Relaxed structures from a DFT study of Hg on C's site in C (Fd-3m)

They can include metastable forms and reference structures, such as a clean host or a free molecule. Learned potentials proposed many of the starting structures, and made any amorphous part.

A periodic cell (C255Hg, charge +1, net moment 3 μB), relaxed in HSE06:
256
Lattice="-7.0907 7.0907 7.0907 7.0907 -7.0907 7.0907 7.0907 7.0907 -7.0907" pbc="T T T"
C 5.371 7.037 -5.336
C 5.318 5.313 -3.545
C 3.527 7.037 -3.492
C 4.428 4.426 -2.657
C 7.97 4.439 -2.672
C 6.201 6.208 -2.662
C 2.65 6.158 -2.612
C 4.429 7.98 -2.641
C 2.661 9.748 -2.641
C 3.545 1.773 -1.773
C 1.773 3.54 -1.769
C 5.312 3.545 -1.777
C 8.852 3.557 -1.795
C 7.086 5.323 -1.777
C 1.761 7.08 -1.75
C 5.318 7.091 -1.767
C 3.545 8.864 -1.76
C 1.772 10.637 -1.767
C 3.543 5.296 -1.75
C 2.661 0.887 -0.886
C 6.198 0.891 -0.888
C 0.892 2.656 -0.888
C 4.429 2.659 -0.886
C 7.93 2.668 -0.933
C 11.52 2.657 -0.904
C 2.658 4.419 -0.874
C 6.191 4.439 -0.893
C 0.879 6.198 -0.874
C 4.428 6.203 -0.88
C 2.655 7.974 -0.877
C 0.884 9.746 -0.88
C 8.809 1.791 -0.054
C 3.546 0.006 0.006
C 7.085 0 0
C 1.777 1.772 0
C 5.313 1.774 0
C 0.005 3.546 0
C 3.544 3.54 0.006
C 7.068 3.557 -0.011
C 1.773 5.314 0.006
C 5.312 5.322 0.001
C -0.004 7.092 0.006
C 3.544 7.091 0.004
C 1.772 8.863 0.004
C 0.004 10.63 0.001
C 11.75 0.659 0.659
C 9.521 2.887 0.659
C 2.661 -0.886 0.887
C 6.198 -0.888 0.89
C 0.895 0.883 0.883
C 4.429 0.889 0.889
C 7.959 0.889 0.889
C -0.869 2.657 0.889
C 2.661 2.657 0.889
C 6.195 2.663 0.883
C 0.892 4.434 0.89
C 4.429 4.432 0.887
C 7.93 4.479 0.878
C -0.885 6.211 0.89
C 2.659 6.205 0.889
C 6.191 6.218 0.886
C 0.886 7.978 0.889
C 4.429 7.98 0.888
C -0.887 9.747 0.887
C 2.661 9.748 0.888
C 0.899 11.51 0.886
C -0.84 13.249 0.878
C 3.545 -1.772 1.773
C 8.809 -0.053 1.791
C 1.777 0 1.772
C 5.313 0 1.774
C 0.012 1.773 1.773
C 3.545 1.773 1.773
C 7.078 1.773 1.773
Hg 10.636 1.773 1.773
C 1.777 3.546 1.774
C 5.313 3.546 1.772
C -1.719 3.6 1.791
C 8.809 3.6 1.755
C 0.022 5.341 1.775
C 3.545 5.318 1.773
C 7.068 5.341 1.77
C -1.772 7.095 1.774
C 1.778 7.097 1.774
C 5.312 7.097 1.772
C 0 8.864 1.773
C 3.545 8.864 1.773
C -1.772 10.632 1.772
C 1.778 10.631 1.772
C 0.022 12.386 1.77
C 0.892 -0.888 2.655
C 4.429 -0.886 2.659
C 7.93 -0.933 2.668
C 11.52 -0.903 2.657
C -0.869 0.889 2.657
C 2.661 0.889 2.657
C 6.195 0.883 2.662
C 0.895 2.663 2.662
C 4.429 2.657 2.657
C 7.959 2.657 2.657
C 2.661 4.432 2.659
C 6.198 4.434 2.655
C -0.84 4.479 2.668
C -2.656 6.214 2.662
C 0.899 6.218 2.66
C 4.431 6.205 2.656
C -0.887 7.98 2.659
C 2.661 7.98 2.657
C 0.886 9.75 2.656
C 4.429 9.748 2.657
C -0.885 11.517 2.655
C 9.522 0.659 2.887
C -2.432 2.887 2.887
C 1.773 -1.768 3.539
C 5.312 -1.776 3.545
C 0.005 0 3.546
C 3.544 0.006 3.54
C 1.777 1.774 3.546
C 5.313 1.772 3.546
C 3.546 3.54 3.54
C 7.085 3.546 3.546
C 1.778 5.322 3.545
C 5.317 5.314 3.539
C -3.545 7.095 3.546
C 0.004 7.097 3.545
C 3.546 7.091 3.541
C -1.779 8.865 3.54
C 1.772 8.865 3.541
C -3.547 10.632 3.546
C -0.004 10.636 3.539
C 8.852 -1.795 3.556
C 7.068 -0.01 3.556
C -1.719 1.791 3.599
C 8.809 1.755 3.599
C -3.527 3.6 3.599
C 0.022 3.557 3.556
C -1.762 5.341 3.556
C 4.428 -2.656 4.426
C 7.97 -2.671 4.439
C 2.658 -0.873 4.419
C 6.191 -0.893 4.439
C 0.892 0.891 4.434
C 4.429 0.887 4.432
C 2.661 2.659 4.432
C 6.198 2.656 4.434
C 0.899 4.439 4.439
C 4.432 4.419 4.419
C 7.979 4.429 4.429
C -4.428 6.211 4.434
C -0.88 6.218 4.439
C 2.662 6.203 4.426
C 6.211 6.198 4.419
C -2.66 7.98 4.432
C 0.884 7.981 4.426
C 4.435 7.974 4.422
C -4.431 9.747 4.432
C -0.899 9.751 4.419
C 2.655 9.754 4.422
C 7.93 0.878 4.479
C -0.84 2.668 4.479
C -2.651 4.479 4.479
C 5.318 -3.545 5.313
C 7.086 -1.777 5.323
C 3.543 -1.749 5.295
C 1.773 0.007 5.314
C 5.312 0.001 5.322
C 0.022 1.776 5.341
C 3.545 1.773 5.318
C 7.068 1.771 5.341
C 1.778 3.545 5.322
C 5.317 3.54 5.314
C -1.762 3.557 5.34
C -3.543 5.341 5.341
C 0.004 5.323 5.323
C 3.547 5.296 5.295
C 7.095 5.314 5.313
C -5.312 7.092 5.314
C -1.774 7.097 5.322
C 1.772 7.091 5.313
C 5.329 7.08 5.296
C -0.023 8.866 5.295
C 3.545 8.864 5.306
C 6.201 -2.661 6.207
C 2.65 -2.612 6.158
C 0.879 -0.873 6.198
C 4.428 -0.88 6.202
C -0.885 0.891 6.21
C 2.659 0.89 6.204
C 6.191 0.886 6.217
C -2.656 2.663 6.214
C 0.899 2.66 6.217
C 4.431 2.657 6.204
C -4.428 4.434 6.21
C -0.88 4.439 6.217
C 2.662 4.426 6.202
C 6.211 4.419 6.198
C -6.192 6.198 6.198
C -2.659 6.218 6.217
C 0.889 6.208 6.207
C 4.44 6.158 6.158
C 2.661 7.98 6.187
C 5.371 -5.336 7.037
C 3.527 -3.491 7.037
C 3.563 7.037 7.037
C 5.318 -1.767 7.091
C 1.761 -1.75 7.08
C -0.004 0.007 7.092
C 3.544 0.005 7.09
C -1.772 1.774 7.095
C 1.778 1.774 7.096
C 5.312 1.772 7.096
C -3.545 3.546 7.095
C 0.004 3.545 7.097
C 3.546 3.542 7.09
C -5.312 5.314 7.092
C -1.774 5.322 7.097
C 1.772 5.313 7.091
C 5.329 5.296 7.08
C -7.069 7.08 7.08
C 4.429 -2.641 7.979
C 2.655 -0.876 7.974
C 0.886 0.89 7.978
C 4.429 0.889 7.979
C -0.887 2.659 7.98
C 2.661 2.658 7.979
C -2.66 4.432 7.98
C 0.884 4.426 7.981
C 4.435 4.423 7.974
C 2.661 6.187 7.979
C 3.545 -1.76 8.864
C 1.772 0.005 8.862
C 0 1.773 8.864
C 3.545 1.773 8.864
C -1.779 3.54 8.865
C 1.772 3.542 8.865
C -0.023 5.296 8.866
C 3.545 5.306 8.864
C 2.661 -2.641 9.748
C 0.884 -0.88 9.746
C -0.887 0.887 9.747
C 2.661 0.889 9.748
C 0.886 2.657 9.749
C 4.429 2.658 9.748
C -4.431 4.432 9.747
C -0.899 4.419 9.75
C 2.655 4.423 9.753
C 1.772 -1.767 10.636
C 0.004 0.001 10.63
C -1.772 1.772 10.632
C 1.778 1.772 10.631
C -3.547 3.546 10.632
C -0.004 3.54 10.635
C 0.899 0.886 11.51
C -0.885 2.656 11.517
C 0.022 1.771 12.386
C -0.84 0.878 13.248

A periodic cell (C255Hg), relaxed in r2SCAN:
256
Lattice="-7.1201 7.1201 7.1201 7.1201 -7.1201 7.1201 7.1201 7.1201 -7.1201" pbc="T T T"
C 7.103 5.357 -5.345
C 5.341 5.333 -3.569
C 6.225 2.665 -2.667
C 4.45 4.434 -2.686
C 8.014 4.446 -2.671
C 6.237 6.222 -2.686
C 4.454 8.006 -2.685
C 9.789 2.67 -2.64
C 3.56 1.78 -1.78
C 7.094 1.776 -1.751
C 10.68 1.78 -1.76
C 1.786 3.559 -1.775
C 5.339 3.553 -1.785
C 8.899 3.56 -1.768
C 3.564 5.313 -1.809
C 7.125 5.335 -1.786
C 5.352 7.108 -1.809
C 3.56 8.9 -1.8
C 2.671 0.892 -0.89
C 6.214 0.89 -0.874
C 9.786 0.886 -0.875
C 0.905 2.67 -0.874
C 4.449 2.667 -0.89
C 8.005 2.667 -0.879
C 2.674 4.445 -0.893
C 6.235 4.439 -0.896
C 0.894 6.234 -0.888
C 4.453 6.181 -0.946
C 2.669 8.009 -0.92
C 3.586 7.066 -0.071
C 1.726 8.925 -0.071
C -0.002 0.004 0.002
C 3.558 0.002 -0.001
C 7.113 -0.002 0.009
C 10.679 -0.002 0.008
C 1.788 1.781 0.007
C 5.332 1.778 0.007
C 8.898 1.778 0.008
C 0.006 3.561 0.009
C 3.561 3.557 -0.001
C 7.122 3.555 0.002
C 1.783 5.339 0.001
C 5.348 5.32 -0.014
C -0.001 7.122 0.001
C 4.658 7.802 0.638
C 2.462 9.998 0.638
C 2.667 -0.884 0.886
C 6.229 -0.888 0.895
C 9.79 -0.892 0.894
C 13.341 -0.881 0.891
C 0.892 0.891 0.892
C 4.446 0.891 0.893
C 8.008 0.889 0.894
C 11.569 0.891 0.894
C -0.888 2.67 0.894
C 2.673 2.668 0.893
C 6.227 2.668 0.892
C 9.791 2.668 0.894
C 0.89 4.447 0.895
C 4.452 4.443 0.886
C 8.019 4.44 0.891
C -0.893 6.23 0.895
C 2.677 6.221 0.89
C 6.268 6.192 0.882
C 0.881 8.017 0.89
C 0.852 11.607 0.882
C 3.56 -1.774 1.78
C 7.137 -1.763 1.785
C 1.781 0.001 1.778
C 5.338 0.001 1.782
C 8.903 0.003 1.782
C 12.456 0.003 1.779
C 0.002 1.78 1.78
C 3.56 1.78 1.78
C 7.118 1.78 1.78
C 10.68 1.78 1.78
C 1.781 3.558 1.782
C 5.338 3.558 1.779
C 8.903 3.556 1.779
C -0.018 5.322 1.785
C 3.56 5.333 1.78
C 7.137 5.322 1.775
C -1.782 7.121 1.782
C 1.741 7.081 1.809
C 5.378 7.081 1.751
C -0.007 8.9 1.78
Hg 3.56 8.899 1.78
C 1.741 10.718 1.751
C 2.677 -2.661 2.67
C 6.267 -2.633 2.678
C 0.89 -0.888 2.666
C 4.452 -0.884 2.674
C 8.019 -0.881 2.67
C 11.57 -0.892 2.666
C -0.888 0.889 2.666
C 2.673 0.891 2.667
C 6.227 0.891 2.669
C 9.791 0.891 2.666
C 0.892 2.668 2.669
C 4.446 2.668 2.667
C 8.008 2.67 2.666
C 11.569 2.668 2.666
C -0.899 4.44 2.67
C 2.667 4.443 2.674
C 6.229 4.447 2.666
C 0.852 6.192 2.678
C 4.443 6.221 2.67
C -0.896 8.007 2.674
C 0.881 9.783 2.67
C -0.893 11.569 2.666
C 2.461 7.802 2.922
C 7.139 -3.553 3.574
C 3.585 -3.507 3.631
C 1.783 -1.78 3.559
C 5.348 -1.761 3.574
C 8.905 -1.779 3.558
C 0.006 -0.002 3.551
C 3.561 0.002 3.561
C 7.122 0.004 3.558
C 10.681 -0.002 3.553
C -1.778 1.778 3.553
C 1.788 1.778 3.553
C 5.332 1.781 3.553
C 8.898 1.781 3.553
C -0.002 3.555 3.558
C 3.558 3.557 3.561
C 7.113 3.561 3.551
C -1.785 5.338 3.558
C 1.772 5.32 3.574
C 5.337 5.339 3.559
C -0.02 7.112 3.574
C 3.534 7.066 3.631
C -1.783 8.898 3.561
C 1.726 8.874 3.631
C -0.001 10.677 3.559
C 9.792 -0.895 4.439
C 0.905 0.89 4.434
C 4.449 0.892 4.45
C 8.005 0.892 4.439
C -0.885 2.667 4.439
C 2.671 2.667 4.45
C 6.214 2.67 4.434
C 9.786 2.673 4.435
C -2.673 4.454 4.439
C 8.002 4.457 4.435
C 6.226 6.234 4.449
C -2.673 8.011 4.45
C -4.448 9.789 4.45
C 6.279 -4.448 4.507
C 8.021 -2.665 4.457
C 4.453 -2.621 4.507
C 2.674 -0.886 4.453
C 6.235 -0.879 4.457
C 0.885 4.439 4.457
C 4.445 4.445 4.454
C -0.901 6.224 4.457
C 2.667 6.181 4.507
C 0.841 8.007 4.507
C 4.451 8.009 4.48
C 7.125 -1.776 5.346
C 1.786 0 5.335
C 5.339 0.006 5.345
C 8.899 -0.001 5.328
C 0.026 1.776 5.311
C 3.56 1.78 5.34
C 7.094 1.784 5.311
C -1.78 3.56 5.328
C 1.78 3.553 5.345
C 5.333 3.559 5.335
C 8.888 3.571 5.311
C -0.005 5.335 5.346
C 7.115 5.344 5.334
C -3.564 5.366 5.311
C -1.787 7.12 5.345
C 7.146 -5.337 5.369
C 5.352 -3.549 5.369
C 3.564 -1.754 5.369
C 3.556 5.313 5.369
C 1.768 7.108 5.369
C 5.34 7.119 5.352
C 6.235 -6.228 6.241
C 4.454 -4.447 6.245
C 2.672 -2.666 6.241
C 6.237 -2.663 6.246
C 0.901 -0.896 6.224
C 4.45 -0.875 6.246
C -0.841 0.887 6.174
C 2.672 0.891 6.23
C 6.225 0.894 6.227
C -2.669 2.67 6.2
C 0.895 2.665 6.227
C 4.447 2.669 6.23
C 7.961 2.672 6.174
C -0.894 4.446 6.232
C 2.67 4.434 6.246
C -4.453 4.499 6.174
C 6.219 4.455 6.224
C -2.675 6.234 6.227
C 0.882 6.222 6.246
C 4.447 6.225 6.241
C -1.726 1.754 7.049
C -3.586 3.613 7.049
C 5.342 -5.339 7.128
C 3.561 -3.558 7.128
C 1.785 -1.782 7.122
C 5.341 -1.774 7.129
C 0.019 -0.008 7.106
C 3.561 0.007 7.128
C 1.782 1.778 7.119
C 5.337 1.781 7.119
C 0 3.557 7.121
C 3.558 3.552 7.128
C 7.1 3.567 7.106
C -1.783 5.34 7.121
C 1.778 5.333 7.129
C 5.335 5.341 7.122
C -5.348 5.359 7.106
C 4.45 -2.668 8.014
C 2.671 -0.888 8.012
C 0.896 0.887 8.006
C 4.449 0.893 8.013
C -0.881 2.663 8.01
C 2.671 2.666 8.013
C 6.224 2.672 8.006
C 0.892 4.449 8.015
C 4.448 4.447 8.012
C -2.677 4.459 8.011
C 5.336 -3.564 8.902
C 3.56 -1.778 8.9
C 1.782 0.001 8.899
C 0.006 1.78 8.9
C 3.56 1.78 8.9
C -1.742 3.598 8.929
C 1.782 3.558 8.902
C 5.338 3.558 8.899
C 3.56 5.337 8.9
C 2.669 -2.668 9.786
C 0.892 -0.89 9.786
C 4.448 -0.888 9.789
C -0.881 0.897 9.79
C 2.671 0.893 9.787
C 0.896 2.672 9.794
C 4.449 2.666 9.787
C 2.671 4.447 9.789
C -2.462 2.878 10.042
C 3.558 -3.558 10.673
C 1.778 -1.774 10.671
C 0 0.002 10.679
C 3.558 0.007 10.673
C 1.782 1.781 10.681
C 3.561 3.552 10.673
C -1.726 1.805 10.751
C 2.67 -0.875 11.554
C 0.895 0.894 11.574
C 1.78 0.006 12.455
C 0.885 -0.88 13.344

A periodic cell (C255Hg), relaxed in HSE06:
256
Lattice="-7.0907 7.0907 7.0907 7.0907 -7.0907 7.0907 7.0907 7.0907 -7.0907" pbc="T T T"
C 7.073 5.335 -5.322
C 5.319 5.312 -3.554
C 2.661 2.658 -2.659
C 6.199 2.655 -2.655
C 4.431 4.416 -2.675
C 7.98 4.428 -2.66
C 6.211 6.197 -2.674
C 4.435 7.973 -2.673
C 9.748 2.66 -2.63
C 3.545 1.773 -1.772
C 10.636 1.773 -1.753
C 1.778 3.545 -1.768
C 5.317 3.539 -1.777
C 8.862 3.546 -1.76
C 3.548 5.292 -1.802
C 7.095 5.314 -1.778
C 5.329 7.079 -1.801
C 3.545 8.863 -1.792
C 7.064 1.769 -1.743
C 2.66 0.888 -0.886
C 6.188 0.886 -0.87
C 9.746 0.883 -0.872
C 0.901 2.659 -0.87
C 4.43 2.657 -0.886
C 7.972 2.657 -0.875
C 2.663 4.427 -0.89
C 6.209 4.421 -0.892
C 0.89 6.208 -0.885
C 4.434 6.156 -0.943
C 2.657 7.976 -0.915
C 3.568 7.036 -0.072
C 1.717 8.886 -0.072
C -0.002 0.004 0.003
C 3.544 0.002 0
C 7.084 -0.001 0.009
C 10.634 -0.002 0.008
C 1.78 1.774 0.008
C 5.31 1.771 0.008
C 8.861 1.772 0.008
C 0.006 3.546 0.009
C 3.546 3.543 0
C 7.092 3.541 0.003
C 1.775 5.317 0.001
C 5.325 5.3 -0.013
C -0.001 7.093 0.001
C 4.638 7.77 0.634
C 2.451 9.957 0.634
C 2.656 -0.881 0.883
C 6.203 -0.884 0.891
C 9.749 -0.888 0.891
C 13.286 -0.877 0.887
C 0.888 0.888 0.888
C 4.428 0.887 0.889
C 7.974 0.886 0.891
C 11.521 0.887 0.89
C -0.885 2.659 0.891
C 2.662 2.658 0.889
C 6.201 2.658 0.888
C 9.75 2.658 0.89
C 0.887 4.43 0.891
C 4.433 4.426 0.883
C 7.985 4.423 0.887
C -0.889 6.205 0.891
C 2.665 6.197 0.886
C 6.241 6.168 0.878
C 0.878 7.984 0.886
C 0.849 11.559 0.878
C 5.356 7.053 1.746
C 1.734 10.674 1.746
C 3.545 -1.767 1.773
C 7.107 -1.756 1.777
C 1.774 0.002 1.771
C 5.316 0.001 1.774
C 8.866 0.003 1.774
C 12.405 0.003 1.772
C 0.002 1.773 1.773
C 3.545 1.773 1.773
C 7.088 1.773 1.773
C 10.636 1.773 1.773
C 1.774 3.544 1.774
C 5.316 3.544 1.771
C 8.866 3.542 1.772
C -0.018 5.301 1.777
C 3.545 5.312 1.773
C 7.107 5.301 1.769
C -1.775 7.092 1.774
C 1.734 7.053 1.8
C -0.006 8.863 1.773
Hg 3.545 8.864 1.772
C 2.665 -2.651 2.659
C 6.241 -2.622 2.668
C 0.887 -0.884 2.655
C 4.433 -0.881 2.663
C 7.985 -0.877 2.659
C 11.522 -0.888 2.655
C -0.885 0.886 2.655
C 2.662 0.887 2.656
C 6.201 0.888 2.658
C 9.75 0.887 2.656
C 0.888 2.658 2.658
C 4.428 2.658 2.656
C 7.974 2.659 2.655
C 11.521 2.658 2.656
C -0.896 4.423 2.659
C 2.656 4.426 2.663
C 6.203 4.43 2.655
C 0.849 6.168 2.668
C 4.424 6.196 2.659
C -0.892 7.975 2.663
C 0.878 9.743 2.659
C -0.889 11.522 2.655
C 2.451 7.77 2.912
C 1.775 -1.772 3.545
C 8.867 -1.771 3.543
C 0.006 -0.001 3.537
C 3.546 0.002 3.546
C 7.092 0.004 3.543
C 10.637 -0.002 3.538
C -1.771 1.772 3.538
C 1.78 1.771 3.538
C 5.31 1.774 3.538
C 8.861 1.774 3.538
C -0.002 3.541 3.543
C 3.544 3.543 3.546
C 7.084 3.546 3.537
C -1.777 5.317 3.543
C 5.315 5.317 3.545
C -1.775 8.862 3.546
C -0.001 10.634 3.545
C 3.568 -3.491 3.618
C 7.108 -3.538 3.559
C 5.325 -1.754 3.559
C 1.765 5.3 3.559
C 3.522 7.036 3.618
C -0.019 7.084 3.559
C 1.717 8.84 3.618
C 7.987 -2.654 4.438
C 2.663 -0.882 4.435
C 6.209 -0.876 4.438
C 9.752 -0.891 4.421
C 0.901 0.886 4.416
C 4.43 0.888 4.432
C 7.971 0.889 4.421
C -0.882 2.657 4.421
C 2.66 2.657 4.432
C 6.188 2.659 4.416
C 9.746 2.663 4.417
C -2.662 4.437 4.421
C 0.881 4.421 4.438
C 4.427 4.427 4.435
C 7.969 4.439 4.417
C -0.897 6.199 4.438
C 6.2 6.208 4.431
C -2.662 7.978 4.432
C 6.253 -4.429 4.488
C 4.434 -2.61 4.488
C 2.656 6.155 4.488
C 0.837 7.974 4.488
C 4.432 7.976 4.461
C 7.117 -5.315 5.348
C 5.329 -3.534 5.347
C 7.095 -1.768 5.324
C 3.548 -1.746 5.348
C 1.778 0.001 5.313
C 5.317 0.006 5.323
C 8.862 -0.001 5.306
C 0.026 1.769 5.289
C 3.545 1.773 5.318
C 7.064 1.776 5.288
C -1.772 3.546 5.306
C 1.773 3.539 5.323
C 5.311 3.545 5.313
C 8.851 3.557 5.29
C -3.549 5.345 5.288
C -0.005 5.314 5.324
C 3.542 5.292 5.348
C 7.086 5.323 5.313
C -1.779 7.091 5.323
C 1.761 7.079 5.347
C 5.319 7.09 5.331
C -0.838 0.883 6.148
C 7.928 2.662 6.148
C -4.435 4.481 6.148
C 6.209 -6.202 6.215
C 4.435 -4.428 6.219
C 2.661 -2.654 6.215
C 6.211 -2.652 6.22
C 0.896 -0.891 6.198
C 4.431 -0.871 6.221
C 2.661 0.887 6.205
C 6.199 0.891 6.201
C -2.658 2.66 6.175
C 0.89 2.655 6.201
C 4.429 2.658 6.205
C -0.891 4.428 6.206
C 2.658 4.416 6.221
C 6.193 4.437 6.198
C -2.664 6.209 6.201
C 0.878 6.197 6.22
C 4.429 6.199 6.215
C -1.718 1.75 7.019
C -3.569 3.6 7.019
C 5.32 -5.317 7.098
C 3.546 -3.543 7.098
C 1.776 -1.774 7.094
C 5.319 -1.766 7.099
C 0.018 -0.007 7.077
C 3.546 0.008 7.098
C 1.774 1.771 7.09
C 5.315 1.774 7.09
C 0 3.543 7.092
C 3.544 3.537 7.098
C 7.072 3.552 7.077
C -5.326 5.336 7.077
C -1.776 5.319 7.092
C 1.771 5.312 7.099
C 5.313 5.319 7.094
C 4.432 -2.657 7.981
C 2.66 -0.884 7.979
C 0.891 0.884 7.974
C 4.43 0.89 7.98
C -0.879 2.652 7.977
C 2.659 2.655 7.98
C 6.199 2.661 7.974
C -2.667 4.439 7.977
C 0.888 4.431 7.982
C 4.43 4.429 7.979
C 5.314 -3.549 8.865
C 3.545 -1.77 8.864
C 1.774 0.002 8.862
C 0.005 1.773 8.864
C 3.545 1.773 8.864
C 1.774 3.544 8.865
C 5.316 3.544 8.862
C -1.735 3.583 8.89
C 3.545 5.316 8.864
C 2.658 -2.657 9.746
C 0.888 -0.886 9.746
C 4.43 -0.884 9.748
C 2.659 0.89 9.747
C 4.43 2.655 9.747
C 2.66 4.429 9.748
C -0.879 0.893 9.75
C 0.891 2.661 9.754
C -2.452 2.866 10.003
C 3.544 -3.543 10.629
C 1.771 -1.766 10.628
C 0 0.003 10.636
C 3.544 0.008 10.629
C 1.774 1.774 10.637
C 3.546 3.537 10.629
C -1.718 1.795 10.709
C 2.658 -0.871 11.506
C 0.89 0.891 11.526
C 1.773 0.006 12.404
C 0.881 -0.876 13.289
